Relaxed structures: Cmcm ZrTe5(010) on P63/mmc Mg(10-10)

3 cells of ZrTe5(010) on 10 of Mg(10-10), with [100] along [1-213]; the film is strained by +1.4% and −1.6% in the plane and −0.3% along its normal. The learned potential PET-MAD placed the film on the substrate, for up to three pairs of terminations. DFT then relaxed up to 6 Å on each side of the interface, with the rest of the substrate held and the rest of the film rigid, and the same atoms of each slab alone.

The strained slab of Cmcm ZrTe5(010) alone (60 Te and 12 Zr atoms), relaxed in r2SCAN+rVV10:
72
Lattice="-6.2835 10.473 0 -9.4253 -10.473 0 0 0 25.92" pbc="T T F"
Te -11.03 -6.914 6.567
Te -13.124 -3.423 6.568
Te -1.861 -1.354 6.566
Te -15.218 0.068 6.567
Te -3.955 2.137 6.566
Te -6.05 5.628 6.566
Te -5.397 -5.882 8.034
Te -7.491 -2.391 8.034
Te -9.586 1.1 8.034
Zr -1.733 1.102 8.238
Zr -3.828 4.593 8.238
Zr -5.922 8.084 8.238
Te -8.566 -5.442 8.685
Te -4.329 -2.825 8.681
Te -10.661 -1.952 8.685
Te -6.423 0.666 8.681
Te -12.755 1.54 8.684
Te -8.518 4.157 8.681
Te -9.039 -8.061 9.825
Te -11.133 -4.57 9.826
Te -13.228 -1.079 9.826
Te -3.857 -0.206 9.821
Te -5.951 3.284 9.821
Te -8.046 6.775 9.821
Zr -6.444 -4.135 10.266
Zr -8.539 -0.644 10.266
Zr -10.633 2.847 10.266
Te -0.685 -0.644 10.468
Te -2.779 2.847 10.468
Te -4.874 6.338 10.468
Te -6.571 -6.589 11.938
Te -8.665 -3.098 11.938
Te -6.31 -1.679 11.929
Te -10.76 0.393 11.938
Te -8.405 1.812 11.929
Te -10.499 5.303 11.929
Te -9.977 -8.66 13.988
Te -12.072 -5.169 13.988
Te -14.166 -1.678 13.988
Te -2.909 0.394 13.988
Te -5.003 3.885 13.988
Te -7.098 7.376 13.988
Te -6.448 -4.133 15.432
Te -8.542 -0.642 15.432
Te -10.637 2.849 15.432
Zr -0.683 -0.645 15.655
Zr -2.778 2.846 15.655
Zr -4.872 6.337 15.655
Te -7.523 -7.169 16.063
Te -9.618 -3.678 16.063
Te -5.365 -1.088 16.056
Te -11.712 -0.187 16.063
Te -7.459 2.403 16.056
Te -9.554 5.894 16.056
Te -10.067 -6.313 17.227
Te -12.162 -2.822 17.227
Te -2.828 -1.947 17.226
Te -14.256 0.669 17.227
Te -4.922 1.544 17.226
Te -7.017 5.035 17.226
Zr -5.399 -5.876 17.665
Zr -7.494 -2.385 17.665
Zr -9.588 1.106 17.665
Te -1.731 1.1 17.881
Te -3.825 4.591 17.881
Te -5.92 8.082 17.881
Te -7.628 -4.841 19.337
Te -5.267 -3.421 19.336
Te -9.722 -1.35 19.337
Te -7.361 0.07 19.336
Te -11.817 2.141 19.337
Te -9.456 3.561 19.336
